Relaxed surfaces of CoW4B4 (C2/m)

Miller indices refer to the conventional cell with roughly a = 8.4 Å, b = 3.2 Å, c = 7.3 Å, beta = 109.8°. A slab's termination, or an adsorbate's site, needn't be the most stable one. Unless it was free, the lattice is the bulk crystal's, which may come from another functional.

A (112) slab (20 B, 5 Co and 20 W atoms), relaxed in r2SCAN:
45
Lattice="4.4905 0 0 0.0276 9.6961 0 0 0 24.1541" pbc="T T F"
B 3.292 0.115 7.443
B 4.483 5.557 7.495
B 2.232 8.446 7.619
Co 3.316 2.118 7.848
W 1.087 3.561 7.837
B 3.388 4.201 7.832
W 4.449 7.858 7.776
W 1.05 0.7 8.063
W 2.219 6.153 8.109
B 2.162 2.186 9.486
B 3.294 7.557 9.629
W 3.349 0.184 9.749
W 4.481 5.584 9.811
Co 2.26 4.184 9.958
W 4.47 2.81 10.111
W 1.093 8.183 10.198
B 1.16 0.811 10.309
B 2.311 6.198 10.396
B 1.032 4.272 11.6
B 2.174 9.644 11.72
W 2.228 2.268 11.845
W 3.375 7.677 11.887
Co 1.112 6.268 12.077
W 4.46 0.571 12.31
W 3.34 4.858 12.267
B 0.05 2.891 12.434
B 1.193 8.263 12.554
B 1.037 2.028 13.845
B 4.404 6.337 13.758
W 2.218 0.029 14.043
W 1.132 4.353 13.956
Co 4.455 8.352 14.197
W 2.234 6.952 14.344
W 3.339 2.656 14.405
B 3.421 4.978 14.525
B 0.035 0.653 14.668
W 4.496 6.382 16.045
W 1.148 2.139 16.091
Co 3.372 0.722 16.306
B 3.327 8.335 16.322
W 1.138 8.974 16.317
W 2.266 4.677 16.379
B 4.484 4.089 16.535
B 3.396 2.724 16.711
B 2.233 6.978 16.659

A (31-1) slab (20 B, 5 Co and 20 W atoms), relaxed in r2SCAN:
45
Lattice="6.3554 0 0 -2.3577 6.9061 0 0 0 24.0887" pbc="T T F"
B 5.628 0.969 7.415
B -0.787 4.173 7.528
B -0.145 2.587 7.555
B -0.173 5.763 7.716
W 1.526 1.103 7.757
Co 1.559 6.829 7.833
W 1.481 4.163 7.921
W 3.948 2.603 8.036
W 3.916 5.699 8.11
B 3.248 0.931 9.464
B 3.234 4.094 9.583
W 5.583 0.986 9.711
W -0.767 4.068 9.858
Co -0.752 6.727 9.908
W 1.567 2.493 10.05
W 1.58 5.584 10.179
B 3.94 2.494 10.302
B 3.923 5.625 10.398
B 0.867 0.825 11.548
B 0.845 4.017 11.684
W 3.188 0.908 11.811
W 3.184 3.985 11.945
Co 3.192 6.658 12.044
W -0.797 2.425 12.144
W -0.8 5.502 12.277
B 1.543 2.393 12.405
B 1.52 5.585 12.54
B 4.82 0.784 13.691
B 4.803 3.916 13.786
W 0.807 0.826 13.91
W 0.82 3.917 14.039
W 3.154 2.342 14.231
Co 0.781 6.589 14.181
W 3.16 5.424 14.378
B 5.509 2.316 14.506
B -0.86 5.479 14.625
W 4.826 0.711 15.978
W 4.794 3.807 16.052
W 0.906 2.247 16.167
W 0.861 5.307 16.332
Co -1.53 6.487 16.256
B 2.56 0.647 16.373
B 2.532 3.823 16.534
B 3.175 2.237 16.56
B 3.114 5.441 16.674

A (11-2) slab (40 B, 10 Co and 40 W atoms), relaxed in r2SCAN:
90
Lattice="4.4905 0 0 0.0826 17.1437 0 0 0 26.7112" pbc="T T F"
Co 4.557 16.949 7.501
B 3.29 15.397 7.794
B 3.368 6.963 7.882
B 2.261 2.631 8.261
W 3.372 4.666 8.33
B 2.227 11.151 8.307
B 1.167 4.034 8.357
B 4.4 8.312 8.387
B 1.149 12.564 8.441
W 3.364 13.163 8.361
W 1.125 6.368 8.465
W 1.12 14.894 8.458
W 2.314 0.37 8.752
W 2.206 8.897 8.796
W 4.499 2.149 8.96
W 4.49 10.615 8.978
B 0.203 16.966 9.42
Co 3.421 6.823 9.873
Co 3.438 15.344 9.856
B 2.187 5.206 10.126
B 2.168 13.741 10.133
B 1.092 0.885 10.619
W 2.278 2.909 10.595
W 2.288 11.45 10.616
W 0.036 4.629 10.737
B 1.109 9.458 10.677
W 4.524 13.159 10.757
W 1.183 7.209 11.106
W 1.215 15.758 11.12
B 0.09 2.382 11.228
B 0.102 10.927 11.247
W 3.356 0.385 11.317
W 3.389 8.96 11.356
B 3.546 6.666 11.843
B 3.564 15.218 11.852
Co 2.3 5.068 12.15
Co 2.311 13.627 12.165
B 1.061 3.441 12.499
B 1.077 12.008 12.519
W 1.14 1.125 12.94
B 4.486 7.691 13.049
W 1.186 9.695 12.965
B 4.52 16.265 13.042
W 3.381 2.886 13.157
W 3.403 11.458 13.182
W 0.072 5.437 13.53
W 0.093 14.008 13.554
B 3.445 0.629 13.669
W 2.288 7.199 13.747
B 3.479 9.204 13.662
W 2.334 15.769 13.772
B 2.398 4.886 14.192
B 2.413 13.453 14.212
Co 1.164 3.267 14.547
Co 1.174 11.827 14.561
B 4.401 1.677 14.859
B 4.42 10.228 14.869
W 0.085 7.935 15.355
W 0.119 16.509 15.394
B 3.372 5.968 15.464
B 3.384 14.512 15.484
W 2.26 1.136 15.591
W 2.291 9.686 15.605
W 3.442 3.735 15.954
B 2.365 7.436 16.034
W 3.438 12.265 15.974
W 1.187 5.444 16.095
W 1.197 13.985 16.116
B 2.383 16.01 16.092
B 1.307 3.154 16.578
B 1.288 11.689 16.585
Co 0.054 10.071 16.838
Co 0.037 1.55 16.855
B 3.354 17.072 17.291
W 3.475 6.28 17.733
W 3.467 14.745 17.751
W 1.269 7.997 17.915
W 1.161 16.524 17.96
W 2.35 10.526 18.246
W 2.355 2.001 18.253
B 2.326 4.33 18.27
B 3.565 8.583 18.324
W 0.111 3.731 18.351
B 1.247 5.743 18.404
W 0.103 12.228 18.381
B 2.308 12.86 18.354
B 1.214 14.263 18.45
B 0.107 9.931 18.83
B 0.185 1.497 18.917
Co 3.491 17.089 19.21

A (20-1) slab (12 B, 3 Co and 12 W atoms), relaxed in r2SCAN:
27
Lattice="3.1801 0 0 1.59 7.1221 0 0 0 26.3146" pbc="T T F"
B 3.18 5.013 7.568
W 1.59 6.489 7.784
B 3.18 1.947 8.288
W 1.59 3.609 8.423
Co 1.59 1.022 8.98
W 3.18 5.588 9.79
B 3.18 0.182 10.053
W 3.18 2.589 10.536
B 1.59 4.21 10.79
B 1.59 6.028 11.477
W 1.59 0.55 11.709
B 1.59 2.955 12.208
W 3.18 4.669 12.5
Co 3.18 2.078 13.157
W 1.59 6.609 13.814
B 1.59 1.201 14.107
W 1.59 3.606 14.605
B 3.18 5.25 14.837
B 3.18 7.068 15.525
W 3.18 1.567 15.779
B 3.18 3.973 16.262
W 1.59 5.69 16.524
Co 1.59 3.133 17.334
W 1.59 0.547 17.891
B 3.18 2.208 18.027
W 3.18 4.789 18.53
B 1.59 6.264 18.747
